Relaxed structures: Cmc21 Si2N2O(100) on Cmc21 Zn2PN3(100)

1 cell of Si2N2O(100) on 1 of Zn2PN3(100), with [001] along [001]; the film is strained by +1.5% and −0.9% in the plane and +0.0% along its normal. The learned potential PET-MAD placed the film on the substrate, for up to three pairs of terminations. DFT then relaxed up to 6 Å on each side of the interface, with the rest of the substrate held and the rest of the film rigid, and the same atoms of each slab alone.

The interface (44 N, 10 O, 8 P, 20 Si and 16 Zn atoms), relaxed in r2SCAN+rVV10:
98
Lattice="4.9199 0 0 0 5.4378 0 0 0 53.76" pbc="T T F"
N 1.987 1.644 7.06
Zn 0.092 1.952 7.146
Zn 2.554 3.486 7.148
N 4.447 3.795 7.061
N 4.109 0.652 8.429
P 2.394 0.882 8.41
P 4.854 4.558 8.411
N 1.65 4.788 8.431
N 1.997 1.648 9.788
N 4.457 3.79 9.788
Zn 0.005 1.855 10.012
Zn 2.465 3.583 10.011
Zn 2.457 0.866 11.561
Zn 4.915 4.571 11.561
N 4.45 1.066 11.765
N 1.99 4.371 11.765
P 4.857 1.851 13.109
N 1.639 2.075 13.109
N 4.099 3.363 13.109
P 2.397 3.587 13.109
N 4.45 1.066 14.453
N 1.99 4.371 14.453
Zn 2.459 0.866 14.643
Zn 4.919 4.572 14.643
Zn 4.919 1.853 16.23
Zn 2.459 3.584 16.23
N 1.99 1.653 16.419
N 4.45 3.785 16.419
N 4.099 0.644 17.763
P 2.397 0.868 17.763
P 4.857 4.57 17.763
N 1.639 4.794 17.763
N 2.002 1.665 19.108
N 4.435 3.779 19.104
Zn 0.012 1.866 19.228
Zn 2.45 3.597 19.385
Zn 2.488 0.821 20.84
N 4.497 0.999 20.899
Zn 4.89 4.495 20.908
N 1.942 4.369 21.28
P 4.808 1.65 22.348
N 4.036 3.156 22.316
N 1.603 1.987 22.445
P 2.42 3.467 22.534
N 4.334 0.609 23.439
Zn 2.468 0.761 23.731
Zn 0.024 4.338 23.86
N 2.158 4.265 24.046
O 0.202 2.599 24.625
Si 2.142 4.103 25.856
Si 4.663 2.599 26.122
N 2.946 2.668 26.372
N 0.543 4.096 26.513
N 2.954 5.41 26.719
N 0.463 1.345 27.037
Si 2.162 1.426 27.284
Si 4.593 5.292 27.316
O 2.413 1.67 28.872
O 4.675 4.882 28.88
Si 2.071 1.4 30.449
Si 4.53 5.203 30.452
N 0.387 1.264 30.812
N 2.847 5.34 30.815
N 2.848 2.622 31.38
N 0.386 3.982 31.385
Si 4.53 2.483 31.748
Si 2.07 4.119 31.746
O 4.771 2.15 33.319
O 2.313 4.451 33.317
Si 4.53 2.484 34.89
Si 2.071 4.119 34.888
N 2.847 2.621 35.254
N 0.387 3.983 35.25
N 0.386 1.263 35.824
N 2.848 5.34 35.819
Si 2.07 1.4 36.184
Si 4.53 5.202 36.186
O 2.313 1.732 37.755
O 4.771 4.868 37.757
Si 2.071 1.4 39.326
Si 4.53 5.203 39.328
N 0.387 1.264 39.689
N 2.847 5.34 39.692
N 2.848 2.622 40.257
N 0.386 3.982 40.262
Si 4.53 2.483 40.624
Si 2.07 4.119 40.623
O 4.795 2.165 42.196
O 2.279 4.457 42.195
Si 4.521 2.455 43.772
Si 2.107 4.062 43.762
N 2.851 2.572 44.082
N 0.418 3.94 44.168
N 0.429 1.253 44.684
N 2.866 5.317 44.658
Si 4.512 5.274 44.701
Si 2.135 1.436 45.258
O 2.381 1.701 46.733

The strained slab of Cmc21 Si2N2O(100) alone (20 N, 10 O and 20 Si atoms), relaxed in r2SCAN+rVV10:
50
Lattice="4.9199 0 0 0 5.4378 0 0 0 35.84" pbc="T T F"
O 4.838 2.128 6.745
Si 4.587 2.444 8.205
Si 2.043 4.051 8.743
N 2.886 2.64 8.786
N 0.397 4.005 8.79
N 2.877 5.386 9.276
N 0.385 1.317 9.402
Si 2.059 1.43 9.685
Si 4.562 5.257 9.695
O 2.35 1.712 11.262
O 4.735 4.842 11.261
Si 2.071 1.391 12.83
Si 4.53 5.195 12.832
N 0.387 1.256 13.193
N 2.848 5.332 13.196
N 2.848 2.613 13.761
N 0.387 3.973 13.766
Si 4.53 2.475 14.128
Si 2.071 4.11 14.127
O 4.771 2.141 15.7
O 2.314 4.443 15.697
Si 4.53 2.476 17.271
Si 2.071 4.11 17.268
N 2.848 2.613 17.634
N 0.387 3.975 17.631
N 0.387 1.254 18.204
N 2.848 5.332 18.199
Si 2.071 1.391 18.565
Si 4.53 5.194 18.567
O 2.314 1.724 20.136
O 4.771 4.86 20.138
Si 2.071 1.391 21.707
Si 4.53 5.195 21.709
N 0.387 1.256 22.069
N 2.848 5.332 22.073
N 2.848 2.613 22.637
N 0.387 3.973 22.642
Si 4.53 2.475 23.005
Si 2.071 4.11 23.003
O 4.795 2.157 24.576
O 2.279 4.449 24.575
Si 2.107 4.053 26.142
Si 4.521 2.447 26.153
N 2.851 2.564 26.463
N 0.418 3.932 26.549
N 2.866 5.309 27.039
N 0.43 1.245 27.065
Si 4.512 5.266 27.081
Si 2.135 1.428 27.639
O 2.381 1.693 29.114
